Relaxed surfaces of Cs2Rb2Ta2Ge4O15 (C2)

Miller indices refer to the conventional cell with roughly a = 9.8 Å, b = 5.5 Å, c = 16.4 Å, beta = 101.3°. A slab's termination, or an adsorbate's site, needn't be the most stable one. Unless it was free, the lattice is the bulk crystal's, which may come from another functional.

A (001) slab (2 Cs, 4 Ge, 15 O, 2 Rb and 2 Ta atoms), relaxed in PBEsol:
25
Lattice="5.5214 0 0 -2.7607 4.8809 0 0 0 29.5253" pbc="T T F"
O 2.414 1.689 8.231
Cs 2.735 4.844 8.207
Ge 2.832 1.647 9.871
O -1.124 2.469 10.175
O 0.424 4.872 10.458
O 1.618 2.374 10.958
Ta 0.004 3.303 11.486
O -1.587 4.216 12.248
O -0.347 1.801 12.837
Ge 5.371 0.083 13.09
O 1.089 4.108 13.089
Rb 2.567 1.729 13.839
O 0.495 0 14.763
Rb -0.194 3.152 15.686
O 3.85 0.772 16.436
Ge 2.61 4.798 16.435
O 2.414 3.079 16.689
O 1.174 0.665 17.277
Ta 2.764 1.578 18.039
O -1.143 2.506 18.568
O 3.185 0.009 19.067
O 1.637 2.411 19.35
Ge 0.072 3.234 19.654
Cs 5.496 0.037 21.318
O -0.347 3.192 21.294

A (11-1) slab (6 Cs, 12 Ge, 45 O, 6 Rb and 6 Ta atoms), relaxed in PBEsol with the first 29 atoms held:
75
Lattice="5.6076 0 0 -0.0768 16.2834 0 0 0 30.1832" pbc="T T F"
Ge -0.039 10.835 12.571
Ge 2.778 4.473 12.914
O 2.938 6.163 12.902
O 2.957 14.05 12.901
Rb 0.16 14.767 13.164
Cs 2.803 8.902 13.682
O 1.296 3.982 13.785
O 4.054 3.674 13.874
Ta 0.014 2.59 14.087
O 4.389 0.91 14.317
O 1.493 1.18 14.258
O 5.517 10.791 14.357
Ge 2.956 13.711 14.613
Ge 2.894 0.726 15.197
O 1.646 12.743 15.215
O 4.544 13.323 15.229
O 2.572 15.251 15.451
O 0.023 2.765 16.016
Ta 0.08 11.796 15.98
Cs 2.941 5.498 16.312
O 3.064 8.327 16.646
Rb 0.047 15.968 16.576
O 4.093 11.066 16.801
O 2.9 1.239 16.857
O 1.251 10.573 16.881
Ge 2.85 9.886 17.282
Ge 0.059 3.524 17.626
O 0.219 5.215 17.614
O 0.239 13.101 17.613
Rb 2.859 13.937 7.824
O 0.046 14.501 8.062
O 3.874 4.567 8.382
Ge 5.402 5.379 8.536
O 1.178 4.352 8.694
O 5.502 7.018 8.711
Cs 5.507 10.375 9.245
Ta 2.722 3.353 9.464
O 1.532 1.854 9.576
O 4.228 2.193 9.556
O 2.592 11.71 9.605
Ge 0.093 14.528 9.758
Ge 0.014 1.561 10.46
O 4.406 13.632 10.54
O 1.682 14.245 10.478
O 5.326 16.135 10.621
Ta 2.786 12.646 11.147
O 2.726 3.92 11.184
Rb 2.857 0.206 11.761
Cs 0.085 6.604 11.876
O 0.031 2.25 12.049
O 0.241 9.252 11.981
O 3.951 11.392 12.121
O 1.172 12.007 12.078
Rb 3.068 14.248 17.998
Cs 0.102 7.802 18.194
O 4.144 3.139 18.433
O 1.281 2.713 18.585
Ta 2.918 1.697 18.923
O 4.437 0.339 19.006
O 2.773 9.774 19.129
O 1.622 16.263 19.192
Ge 0.227 12.935 19.342
O 4.606 11.746 19.849
O 1.888 12.477 19.879
Ge 0.093 16.158 20.071
O 5.328 14.346 20.207
Ta 2.947 11.007 20.481
O 2.94 2.12 20.686
O 0.057 7.973 21.096
Cs 0.068 3.329 21.197
Ge -0.011 9.556 21.558
O 0.141 0.447 21.678
O 1.425 10.524 21.656
O 4.075 10.309 21.969
Rb 2.883 16.179 22.089

A (31-1) slab (8 Cs, 16 Ge, 60 O, 8 Rb and 8 Ta atoms), relaxed in PBEsol with the first 42 atoms held:
100
Lattice="9.6133 0 0 -3.216 15.9628 0 0 0 27.4175" pbc="T T F"
Rb 1.868 0.915 12.067
Ge 5.046 1.664 12.105
O 6.79 1.67 12.073
O 1.988 6.541 12.058
O 5.233 9.401 12.129
Ta 8.136 3.272 12.209
Cs 1.76 9.38 12.188
Ge 1.911 14.278 12.238
Rb 5.16 15.027 12.233
Ge 1.677 4.887 12.275
Cs 5.011 6.562 12.264
Ge 4.89 11.055 12.298
O 6.318 12.117 12.31
Ta -1.439 12.67 12.286
O 0.385 13.448 12.258
O -0.082 4.577 12.357
O 1.32 15.952 12.496
O 9.194 1.922 13.333
O 4.288 2.493 13.43
O -1.973 14.271 13.53
O 2.946 14.017 13.621
O 7.215 3.823 13.822
O 3.966 11.363 13.797
O -0.987 11.647 13.845
O 2.233 4.291 13.863
Rb 6.724 0.912 14.87
Ge 0.289 1.661 14.908
O 2.034 1.667 14.876
O 6.845 6.538 14.861
O 0.476 9.398 14.933
Ta 3.38 3.268 15.013
Cs 6.616 9.376 14.991
Ge -2.846 14.275 15.041
Rb 0.403 15.024 15.037
Ge 6.533 4.883 15.078
Cs 0.254 6.559 15.068
Ge 0.133 11.052 15.101
O 1.562 12.114 15.113
Ta 3.418 12.667 15.089
O 5.242 13.444 15.062
O 4.775 4.574 15.16
O 6.176 15.949 15.299
Rb 0.547 14.533 7.64
O 7.206 3.832 8.041
Cs -0.07 5.714 8.135
O 3.166 13.995 8.067
O 2.16 3.881 8.201
O -2.461 15.071 8.262
O -1.326 12.569 8.481
O -0.161 9.843 8.671
Rb 6.79 1.263 8.893
O 2.461 1.299 8.973
Ge 0.893 0.632 9.103
Ge 6.451 4.785 9.229
Ge -0.136 11.393 9.301
O 1.494 12.211 9.34
O 5.357 12.979 9.306
Ge -2.607 13.525 9.277
O 4.672 4.366 9.399
Cs 6.646 9.18 9.419
Ta 3.175 3.248 9.519
O 6.664 6.453 9.489
Ta 3.287 12.957 9.532
O 9.308 1.206 10.136
O 4.405 1.883 10.506
O 2.853 14.378 10.741
O 7.202 4.036 10.829
O -2.011 14.072 10.841
O -0.866 11.438 10.947
O 3.783 11.668 11.022
O 2.225 3.692 11.082
O 8.987 2.934 15.659
O 4.553 1.953 16.22
O 2.856 14.287 16.188
O -1.733 14.191 16.4
O 2.375 3.85 16.615
O -0.783 11.393 16.629
O 7.036 4.302 16.697
O 3.91 11.687 16.66
Ta 8.379 3.13 17.4
O 7.155 1.666 17.677
Ge 5.306 1.568 17.806
Ta -1.341 12.987 17.806
Ge 2.232 14.125 17.823
O 0.747 13.172 17.884
O 0.368 2.084 17.99
O -0.129 4.586 18.043
O 6.405 12.409 17.991
Ge 1.429 3.59 18.14
Cs 1.74 10.166 18.164
Ge 4.652 12.001 18.284
O 1.778 15.8 18.263
Rb 5.749 15.442 18.513
Cs 4.576 5.159 18.743
O 3.662 13.523 18.744
O 4.898 2.504 19.146
O -1.412 14.107 19.206
O 4.314 10.692 19.276
O 2.272 3.736 19.579
Rb 2.89 0.926 20.07
